Relaxed structures from a DFT study of SiH2(NEt2)2 adsorbed on bare monoclinic ZrO2(-111)

They can include metastable forms and reference structures, such as a clean host or a free molecule. Learned potentials proposed many of the starting structures, and made any amorphous part.

A slab (C8H22N2O72SiZr36), relaxed in r2SCAN+rVV10 with the first 36 atoms held:
141
Lattice="11.9703 0 0 -4.9808 11.1149 0 0 0 33" pbc="T T F"
O 8.003 3.232 5
O 2.352 6.937 5
O -3.298 10.642 5
O 10.682 0.442 5.446
O 5.032 4.147 5.446
O -0.619 7.852 5.446
O 4.436 0.532 5.537
O -1.214 4.237 5.537
O 5.106 7.942 5.537
O 8.232 0.659 5.926
Zr 9.528 2.347 5.899
O 2.582 4.364 5.926
Zr 3.877 6.052 5.899
O -3.069 8.069 5.926
Zr -1.773 9.757 5.899
O 1.8 2.027 6.142
O 8.12 5.732 6.142
O 2.47 9.437 6.142
Zr 3.832 2.599 6.155
Zr -1.819 6.304 6.155
Zr 4.501 10.009 6.155
Zr 6.307 0.128 6.431
Zr 0.589 0.353 6.428
Zr 0.657 3.833 6.431
Zr 6.909 4.058 6.428
Zr 6.976 7.538 6.431
Zr 1.258 7.763 6.428
O 5.876 2.143 6.948
O 0.226 5.848 6.948
O 6.546 9.553 6.948
O -0.562 2.257 7.149
O 5.758 5.962 7.149
O 0.108 9.667 7.149
O 8.593 3.098 7.498
O 2.943 6.803 7.498
O -2.708 10.508 7.498
O 3.778 2.955 8.128
O -1.875 6.657 8.136
O 4.438 10.38 8.148
O 6.704 0.211 8.517
O 1.034 3.921 8.505
O 7.363 7.62 8.512
O 0.238 0.304 8.74
O 6.566 4.002 8.742
O 0.919 7.721 8.736
Zr -0.114 5.77 9.046
Zr 6.2 9.484 9.05
Zr 5.558 2.061 9.053
O 4.255 0.471 9.199
O -1.409 4.178 9.224
O 4.923 7.878 9.192
Zr -0.276 2.295 9.299
Zr 6.045 5.989 9.285
Zr 0.395 9.703 9.284
Zr 8.611 3.581 9.54
Zr 2.971 7.319 9.509
Zr -2.683 11.019 9.507
O 9.744 1.719 9.621
O 4.091 5.429 9.592
O -1.564 9.129 9.591
Zr 2.798 3.834 9.731
Zr -2.854 7.541 9.745
Zr 8.451 0.137 9.804
O 1.79 1.892 10.055
O 8.112 5.579 10.079
O 2.457 9.314 10.1
O 7.296 1.973 10.322
O 1.643 5.684 10.282
O -4.009 9.395 10.293
O 4.549 2.948 10.636
O -1.079 6.658 10.663
O 5.219 10.322 10.684
O -0.227 2.824 11.302
O 6.078 6.496 11.306
O 0.401 10.186 11.301
O 3.268 7.316 11.623
O -2.393 11.043 11.644
O 8.895 3.633 11.746
O 2.476 3.77 11.838
O -3.188 7.475 11.839
O 8.143 0.08 11.954
Zr 1.423 1.843 12.355
Zr 7.772 5.545 12.357
Zr 2.058 5.78 12.353
Zr 2.107 9.251 12.367
Zr -3.613 9.476 12.37
Zr 7.644 2.086 12.505
Zr 4.486 3.294 12.609
O 6.502 3.876 12.612
Zr -1.131 7.068 12.633
O 0.912 7.6 12.635
O 0.238 0.145 12.693
Zr 5.208 10.598 12.696
O 5.713 1.522 12.75
Zr -1.117 3.685 12.922
O 0.144 5.312 12.918
Zr 5.128 7.197 12.914
O 6.448 8.902 12.904
Zr -0.538 10.96 12.88
O 9.828 1.644 13.155
O 3.906 5.368 13.283
O -2.313 5.54 13.339
O 3.972 9.041 13.344
O -1.749 9.079 13.277
O 3.304 1.75 13.352
O 0.431 2.742 13.78
O 6.675 6.331 13.81
O 0.992 10.079 13.791
H 9.473 0.088 14.763
H 10.03 3.203 14.815
Si 9.696 1.644 14.867
H 8.124 4.132 14.894
N 7.907 2.038 14.99
H 7.257 0.053 15.218
H 5.179 1.526 15.157
H -4.14 11.02 15.195
H 6.535 3.599 15.358
C 7.598 3.399 15.509
C 7.19 0.984 15.777
C 5.726 1.264 16.064
N 10.795 1.409 16.178
H 5.555 10.46 16.19
C -4.302 10.841 16.262
H 0.654 2.423 16.42
H -0.757 3.436 16.372
H 5.276 0.358 16.474
H -4.105 9.79 16.482
C 11.209 0.082 16.631
H 7.718 0.832 16.728
H 1.408 0.325 16.81
H 5.574 2.067 16.787
C -0.383 2.49 16.766
C 7.98 3.643 16.96
H 9.054 3.527 17.107
H 7.707 4.663 17.234
H 7.472 2.963 17.645
H 11.078 -0.001 17.716
C -0.426 2.527 18.289
H 0.064 3.433 18.649
H 0.091 1.677 18.738
H 10.515 2.526 18.656

A slab (C8H22N2O72SiZr36), relaxed in r2SCAN+rVV10 with the first 36 atoms held:
141
Lattice="11.9703 0 0 -4.9808 11.1149 0 0 0 33" pbc="T T F"
O 8.003 3.232 5
O 2.352 6.937 5
O -3.298 10.642 5
O 10.682 0.442 5.446
O 5.032 4.147 5.446
O -0.619 7.852 5.446
O 4.436 0.532 5.537
O -1.214 4.237 5.537
O 5.106 7.942 5.537
O 8.232 0.659 5.926
Zr 9.528 2.347 5.899
O 2.582 4.364 5.926
Zr 3.877 6.052 5.899
O -3.069 8.069 5.926
Zr -1.773 9.757 5.899
O 1.8 2.027 6.142
O 8.12 5.732 6.142
O 2.47 9.437 6.142
Zr 3.832 2.599 6.155
Zr -1.819 6.304 6.155
Zr 4.501 10.009 6.155
Zr 6.307 0.128 6.431
Zr 0.589 0.353 6.428
Zr 0.657 3.833 6.431
Zr 6.909 4.058 6.428
Zr 6.976 7.538 6.431
Zr 1.258 7.763 6.428
O 5.876 2.143 6.948
O 0.226 5.848 6.948
O 6.546 9.553 6.948
O -0.562 2.257 7.149
O 5.758 5.962 7.149
O 0.108 9.667 7.149
O 8.593 3.098 7.498
O 2.943 6.803 7.498
O -2.708 10.508 7.498
O 3.777 2.954 8.135
O -1.881 6.676 8.148
O 4.449 10.368 8.13
O 6.686 0.216 8.506
O 1.044 3.916 8.511
O 7.375 7.622 8.516
O 0.246 0.296 8.743
O 6.569 4.015 8.737
O 0.908 7.716 8.739
Zr 5.538 2.065 9.045
Zr -0.12 5.78 9.05
Zr 6.225 9.472 9.056
O 4.242 0.473 9.222
O -1.398 4.175 9.188
O 4.922 7.882 9.188
Zr -0.275 2.284 9.284
Zr 6.046 6 9.281
Zr 0.395 9.706 9.3
Zr 8.623 3.613 9.509
Zr 2.967 7.318 9.506
Zr -2.689 10.991 9.538
O 9.743 1.722 9.598
O 4.089 5.426 9.599
O -1.558 9.13 9.619
Zr 8.451 0.125 9.737
Zr 2.797 3.838 9.742
Zr -2.848 7.546 9.803
O 1.792 1.875 10.075
O 8.108 5.608 10.097
O 2.458 9.303 10.058
O 7.295 1.977 10.283
O 1.642 5.695 10.29
O -4.005 9.38 10.324
O 5.215 10.345 10.647
O 4.568 2.948 10.66
O -1.095 6.622 10.685
O -0.239 2.804 11.3
O 6.064 6.513 11.29
O 0.441 10.229 11.303
O 8.922 3.615 11.625
O 3.256 7.343 11.642
O -2.397 11.045 11.742
O 8.126 0.067 11.846
O 2.461 3.774 11.834
O -3.155 7.491 11.953
Zr 1.452 1.843 12.347
Zr 7.706 2.078 12.352
Zr 7.755 5.551 12.364
Zr 2.039 5.775 12.367
Zr 2.089 9.256 12.365
Zr -3.653 9.494 12.497
O 0.189 0.174 12.571
Zr 4.517 3.368 12.628
O 6.558 3.898 12.605
Zr 5.158 10.712 12.627
Zr -1.106 6.895 12.701
O 0.915 7.553 12.729
O 6.388 8.938 12.795
O 5.793 1.613 12.925
Zr -1.193 3.498 12.906
O 0.129 5.194 12.897
Zr 5.113 7.264 12.873
Zr -0.456 11.106 12.918
O -1.477 9.051 13.159
O 9.556 1.671 13.284
O 3.333 1.842 13.333
O -2.35 5.346 13.348
O 3.899 5.377 13.271
O 3.97 9.161 13.359
O 0.348 2.616 13.805
O 6.624 6.354 13.782
O 1.087 10.158 13.782
H -1.707 7.502 14.801
H -1.345 10.652 14.776
H 1.639 0.381 14.903
Si -1.601 9.074 14.873
H 6.149 10.347 14.934
N -3.403 9.388 14.988
H 8.127 7.356 15.255
H 11.445 0.893 15.492
H 6.769 8.404 15.489
C -3.775 10.726 15.543
C 7.836 8.304 15.701
C 6.691 10.956 15.665
H -0.198 6.924 15.925
H 1.78 10.413 16.005
N -0.536 8.953 16.225
H 1.24 7.84 16.324
H -3.307 10.867 16.525
C 0.175 7.725 16.567
H 6.298 10.657 16.637
H -0.611 10.996 16.579
C -0.114 10.12 17.001
C 1.391 10.373 17.023
C 8.071 8.268 17.204
H -2.835 8.199 17.431
H 6.57 0.211 17.517
H 7.573 7.391 17.621
H 1.93 9.602 17.576
H 7.672 9.146 17.713
C 0.03 7.292 18.021
H -0.486 10.028 18.031
H 0.57 6.357 18.183
H -1.017 7.127 18.28
H 0.438 8.032 18.712

A slab (C8H22N2O72SiZr36), relaxed in r2SCAN+rVV10 with the first 36 atoms held:
141
Lattice="11.9703 0 0 -4.9808 11.1149 0 0 0 33" pbc="T T F"
O 8.003 3.232 5
O 2.352 6.937 5
O -3.298 10.642 5
O 10.682 0.442 5.446
O 5.032 4.147 5.446
O -0.619 7.852 5.446
O 4.436 0.532 5.537
O -1.214 4.237 5.537
O 5.106 7.942 5.537
O 8.232 0.659 5.926
Zr 9.528 2.347 5.899
O 2.582 4.364 5.926
Zr 3.877 6.052 5.899
O -3.069 8.069 5.926
Zr -1.773 9.757 5.899
O 1.8 2.027 6.142
O 8.12 5.732 6.142
O 2.47 9.437 6.142
Zr 3.832 2.599 6.155
Zr -1.819 6.304 6.155
Zr 4.501 10.009 6.155
Zr 6.307 0.128 6.431
Zr 0.589 0.353 6.428
Zr 0.657 3.833 6.431
Zr 6.909 4.058 6.428
Zr 6.976 7.538 6.431
Zr 1.258 7.763 6.428
O 5.876 2.143 6.948
O 0.226 5.848 6.948
O 6.546 9.553 6.948
O -0.562 2.257 7.149
O 5.758 5.962 7.149
O 0.108 9.667 7.149
O 8.593 3.098 7.498
O 2.943 6.803 7.498
O -2.708 10.508 7.498
O 3.778 2.957 8.14
O -1.868 6.658 8.131
O 4.441 10.387 8.135
O 6.7 0.218 8.516
O 1.045 3.921 8.516
O 7.359 7.617 8.504
O 0.24 0.32 8.74
O 6.561 4.001 8.738
O 0.917 7.717 8.734
Zr -0.099 5.775 9.045
Zr 5.547 2.062 9.05
Zr 6.193 9.496 9.067
O 4.253 0.474 9.192
O -1.4 4.181 9.213
O 4.915 7.876 9.174
Zr -0.282 2.306 9.337
Zr 6.044 5.997 9.271
Zr 0.402 9.71 9.289
Zr 8.618 3.605 9.51
Zr 2.973 7.32 9.513
Zr -2.685 11.015 9.496
O 9.745 1.736 9.644
O 4.09 5.424 9.602
O -1.547 9.139 9.604
Zr -2.851 7.548 9.726
Zr 8.472 0.111 9.791
Zr 2.807 3.839 9.751
O 1.79 1.891 10.069
O 8.101 5.597 10.054
O 2.446 9.302 10.084
O -3.979 9.391 10.242
O 7.3 1.982 10.315
O 1.652 5.685 10.296
O 4.558 2.93 10.676
O -1.072 6.663 10.651
O 5.179 10.302 10.665
O 6.058 6.513 11.285
O 0.437 10.24 11.313
O -0.201 2.863 11.367
O 3.262 7.344 11.649
O 8.901 3.677 11.681
O -2.362 11.076 11.656
O -3.195 7.496 11.81
O 8.125 0.059 11.911
O 2.456 3.744 11.864
O 0.183 0.173 12.21
Zr 1.449 1.786 12.272
Zr 7.725 5.572 12.325
Zr -3.621 9.479 12.329
Zr 7.67 2.073 12.382
Zr 2.035 5.766 12.368
Zr 2.135 9.258 12.382
O 6.526 3.886 12.632
Zr -1.122 7.058 12.614
O 0.908 7.573 12.648
Zr 4.496 3.303 12.656
O 6.441 8.939 12.796
Zr 5.229 10.736 12.751
O 5.755 1.552 12.94
Zr -1.298 3.662 12.946
O 0.132 5.207 12.923
Zr 5.122 7.279 12.883
Zr -0.497 10.961 12.914
O -1.71 9.062 13.23
O 9.554 1.718 13.253
O 3.897 5.364 13.271
O -2.351 5.544 13.265
O 3.277 1.753 13.365
O 3.993 9.131 13.371
O 6.659 6.386 13.78
O 1.02 10.061 13.813
O 0.203 2.28 13.906
H -3.608 11.063 14.238
H -4.193 9.444 14.746
N 6.398 11.024 14.938
C -4.192 10.521 14.998
H 5.853 8.319 15.207
Si -0.734 1.827 15.285
H 8.59 3.379 15.295
N -1.312 3.684 15.277
H 0.654 4.365 15.335
H 8.817 5.905 15.34
H -0.539 5.629 15.567
H 4.519 10.504 15.709
H 9.87 1.504 15.777
C -0.286 4.595 15.839
C 9.34 3.867 15.933
C 5.566 10.342 15.976
C 8.88 5.289 16.233
C 5.805 8.851 16.156
H -2.504 10.038 16.227
C -3.391 10.672 16.293
H 1.908 0.586 16.448
H 0.167 1.853 16.464
H 7.878 5.239 16.664
H 4.989 8.428 16.744
H 6.737 8.625 16.677
H 9.323 3.288 16.866
H 5.701 10.84 16.947
H -2.447 5.789 16.957
H -3.964 10.362 17.166
C -0.069 4.519 17.349
H 0.326 3.55 17.649
H 0.652 5.285 17.64
H -0.984 4.696 17.913

A slab (C8H22N2O72SiZr36), relaxed in r2SCAN+rVV10 with the first 36 atoms held:
141
Lattice="11.9703 0 0 -4.9808 11.1149 0 0 0 33" pbc="T T F"
O 8.003 3.232 5
O 2.352 6.937 5
O -3.298 10.642 5
O 10.682 0.442 5.446
O 5.032 4.147 5.446
O -0.619 7.852 5.446
O 4.436 0.532 5.537
O -1.214 4.237 5.537
O 5.106 7.942 5.537
O 8.232 0.659 5.926
Zr 9.528 2.347 5.899
O 2.582 4.364 5.926
Zr 3.877 6.052 5.899
O -3.069 8.069 5.926
Zr -1.773 9.757 5.899
O 1.8 2.027 6.142
O 8.12 5.732 6.142
O 2.47 9.437 6.142
Zr 3.832 2.599 6.155
Zr -1.819 6.304 6.155
Zr 4.501 10.009 6.155
Zr 6.307 0.128 6.431
Zr 0.589 0.353 6.428
Zr 0.657 3.833 6.431
Zr 6.909 4.058 6.428
Zr 6.976 7.538 6.431
Zr 1.258 7.763 6.428
O 5.876 2.143 6.948
O 0.226 5.848 6.948
O 6.546 9.553 6.948
O -0.562 2.257 7.149
O 5.758 5.962 7.149
O 0.108 9.667 7.149
O 8.593 3.098 7.498
O 2.943 6.803 7.498
O -2.708 10.508 7.498
O 3.786 2.973 8.127
O -1.881 6.665 8.148
O 4.451 10.383 8.124
O 6.693 0.217 8.507
O 1.038 3.929 8.515
O 7.374 7.623 8.511
O 6.572 4.02 8.734
O 0.907 7.714 8.732
O 0.235 0.304 8.75
Zr 5.537 2.065 9.038
Zr -0.117 5.789 9.049
Zr 6.229 9.476 9.058
O 4.248 0.469 9.191
O -1.397 4.175 9.21
O 4.917 7.877 9.154
Zr -0.284 2.305 9.338
Zr 6.05 6.008 9.282
Zr 0.395 9.707 9.287
Zr 8.625 3.623 9.514
Zr 2.973 7.323 9.511
Zr -2.692 10.976 9.502
O 9.747 1.729 9.645
O 4.102 5.434 9.62
O -1.549 9.128 9.598
Zr 8.453 0.115 9.735
Zr 2.806 3.859 9.725
Zr -2.862 7.56 9.796
O 1.812 1.884 10.019
O 8.106 5.61 10.086
O 2.443 9.296 10.053
O 7.307 1.998 10.276
O 1.645 5.696 10.293
O -3.993 9.384 10.309
O 4.56 2.93 10.64
O 5.161 10.271 10.631
O -1.091 6.644 10.691
O 6.094 6.599 11.286
O 0.444 10.248 11.307
O -0.189 2.839 11.375
O 8.959 3.697 11.691
O 3.263 7.347 11.651
O -2.354 11.056 11.661
O 8.087 0.043 11.834
O 2.472 3.754 11.819
O -3.185 7.518 11.909
O 0.168 0.209 12.245
Zr 1.559 1.764 12.181
Zr 7.686 2.073 12.32
Zr 7.768 5.592 12.353
Zr 2.029 5.751 12.37
Zr 2.129 9.244 12.362
O 6.542 3.917 12.473
Zr -3.616 9.552 12.521
Zr 4.542 3.346 12.606
O 0.903 7.557 12.642
Zr 5.182 10.736 12.6
Zr -1.122 7.034 12.665
Zr 5.134 7.292 12.885
O 6.441 8.986 12.922
Zr -0.462 10.97 12.925
O 5.827 1.587 12.984
Zr -1.258 3.568 12.992
O 0.156 5.172 13.008
O 9.599 1.645 13.062
O 3.378 1.776 13.245
O -1.629 9.067 13.228
O 3.905 5.364 13.254
O 3.985 9.159 13.345
O -2.328 5.488 13.366
O 6.633 6.353 13.794
O 1.058 10.07 13.81
O 0.561 2.346 13.887
H 7.903 3.675 14.648
H 8.174 8.01 14.729
H 10.777 0.433 14.816
N -3.815 10.938 14.953
Si -0.061 1.398 15.097
H -1.729 10.581 15.149
H 2.751 1.159 15.222
N 10.581 2.91 15.256
H 6.524 9.672 15.338
H 9.01 1.559 15.368
C 2.488 0.157 15.556
C 8.172 3.506 15.698
H 0.269 4.104 15.688
H -1.241 4.99 15.668
C -3.693 8.517 15.695
C 7.528 9.843 15.731
C 9.3 2.497 15.844
H -2.631 8.624 15.919
C -0.779 4.051 15.999
H 8.429 4.489 16.095
H 7.27 3.154 16.204
H 7.836 7.825 16.416
H 0.351 1.6 16.509
H 7.394 10.154 16.778
H 9.438 2.264 16.907
C 2.649 0.101 17.077
H 3.654 0.451 17.321
C -0.848 4.002 17.523
H -2.432 10.208 17.48
H 1.937 0.747 17.59
H -0.455 3.067 17.922
H 10.105 4.132 17.893
H -0.248 4.82 17.926

A slab (C8H22N2O72SiZr36), relaxed in r2SCAN+rVV10 with the first 36 atoms held:
141
Lattice="11.9703 0 0 -4.9808 11.1149 0 0 0 33" pbc="T T F"
O 8.003 3.232 5
O 2.352 6.937 5
O -3.298 10.642 5
O 10.682 0.442 5.446
O 5.032 4.147 5.446
O -0.619 7.852 5.446
O 4.436 0.532 5.537
O -1.214 4.237 5.537
O 5.106 7.942 5.537
O 8.232 0.659 5.926
Zr 9.528 2.347 5.899
O 2.582 4.364 5.926
Zr 3.877 6.052 5.899
O -3.069 8.069 5.926
Zr -1.773 9.757 5.899
O 1.8 2.027 6.142
O 8.12 5.732 6.142
O 2.47 9.437 6.142
Zr 3.832 2.599 6.155
Zr -1.819 6.304 6.155
Zr 4.501 10.009 6.155
Zr 6.307 0.128 6.431
Zr 0.589 0.353 6.428
Zr 0.657 3.833 6.431
Zr 6.909 4.058 6.428
Zr 6.976 7.538 6.431
Zr 1.258 7.763 6.428
O 5.876 2.143 6.948
O 0.226 5.848 6.948
O 6.546 9.553 6.948
O -0.562 2.257 7.149
O 5.758 5.962 7.149
O 0.108 9.667 7.149
O 8.593 3.098 7.498
O 2.943 6.803 7.498
O -2.708 10.508 7.498
O 3.785 2.97 8.128
O -1.875 6.666 8.141
O 4.433 10.358 8.147
O 6.696 0.208 8.519
O 1.049 3.921 8.509
O 7.362 7.635 8.513
O 0.253 0.307 8.738
O 6.546 4.011 8.747
O 0.914 7.722 8.734
Zr -0.112 5.769 9.043
Zr 5.561 2.063 9.061
Zr 6.198 9.49 9.052
O 4.245 0.463 9.179
O -1.383 4.172 9.218
O 4.917 7.886 9.211
Zr -0.295 2.304 9.316
Zr 6.057 6.002 9.309
Zr 0.391 9.707 9.287
Zr 8.589 3.597 9.514
Zr 2.967 7.322 9.519
Zr -2.681 10.998 9.484
O 9.733 1.72 9.565
O 4.099 5.429 9.633
O -1.564 9.137 9.628
Zr 2.814 3.845 9.721
Zr 8.451 0.15 9.796
Zr -2.866 7.522 9.764
O 1.807 1.895 10.057
O 8.106 5.611 10.067
O 2.43 9.303 10.103
O 7.31 1.98 10.312
O 1.643 5.691 10.293
O -4.009 9.389 10.316
O 4.498 2.862 10.65
O -1.078 6.646 10.668
O 5.264 10.388 10.681
O 6.083 6.549 11.315
O 0.4 10.259 11.325
O -0.241 2.672 11.371
O 9.024 3.673 11.576
O 3.248 7.35 11.658
O -2.5 11.092 11.656
O 8.093 0.039 11.904
O 2.448 3.751 11.852
O -3.176 7.475 11.877
Zr 1.535 1.835 12.216
O 6.472 3.924 12.28
Zr 2.023 5.763 12.369
Zr 2.1 9.254 12.367
Zr -3.598 9.448 12.391
Zr 7.711 2.148 12.484
Zr 7.776 5.51 12.451
Zr 4.542 3.346 12.612
Zr -1.11 7.042 12.632
O 0.903 7.576 12.689
Zr 5.109 10.65 12.689
O 6.439 8.948 12.843
Zr -1.363 3.622 12.894
O 0.142 5.185 12.936
Zr 5.137 7.235 12.897
Zr -0.481 11.002 12.936
O 5.794 1.628 13.05
O 0.324 0.221 13.077
O 9.757 1.541 13.111
O 3.302 1.766 13.315
O 3.903 5.357 13.263
O -1.716 9.115 13.254
O -2.274 5.549 13.362
O 3.943 9.108 13.398
O 6.633 6.333 13.849
O 1.007 10.099 13.825
O 0.269 2.488 13.976
Si -0.136 1.017 14.626
H 5.767 11.048 14.764
H 7.615 9.61 15.108
H 9.791 2.236 15.162
H 3.791 1.003 15.557
N 1.073 0.437 15.703
H -0.48 3.839 15.666
H -2.7 9.824 15.658
N 10.503 2.011 15.883
C -3.738 10.112 15.866
H 9.055 4.346 16.094
H 1.78 2.321 16.158
H 9.686 0.173 16.419
C -1.044 3.327 16.447
C 1.891 1.303 16.541
C 3.373 0.948 16.563
C 9.782 1.162 16.873
C 9.765 4.188 16.912
H 8.767 1.553 16.995
H -1.423 11.07 16.975
H 3.913 1.667 17.182
H -1.831 5.164 17.226
C -4.152 9.556 17.224
H -0.337 3.13 17.253
H 8.028 8.485 17.269
H 6.75 9.699 17.394
H 1.528 1.317 17.582
H 9.23 3.748 17.755
H -3.607 10.04 18.038
H 11.517 0.772 18.107
C 10.472 1.058 18.218
H 9.977 0.289 18.813
H 10.425 1.991 18.781
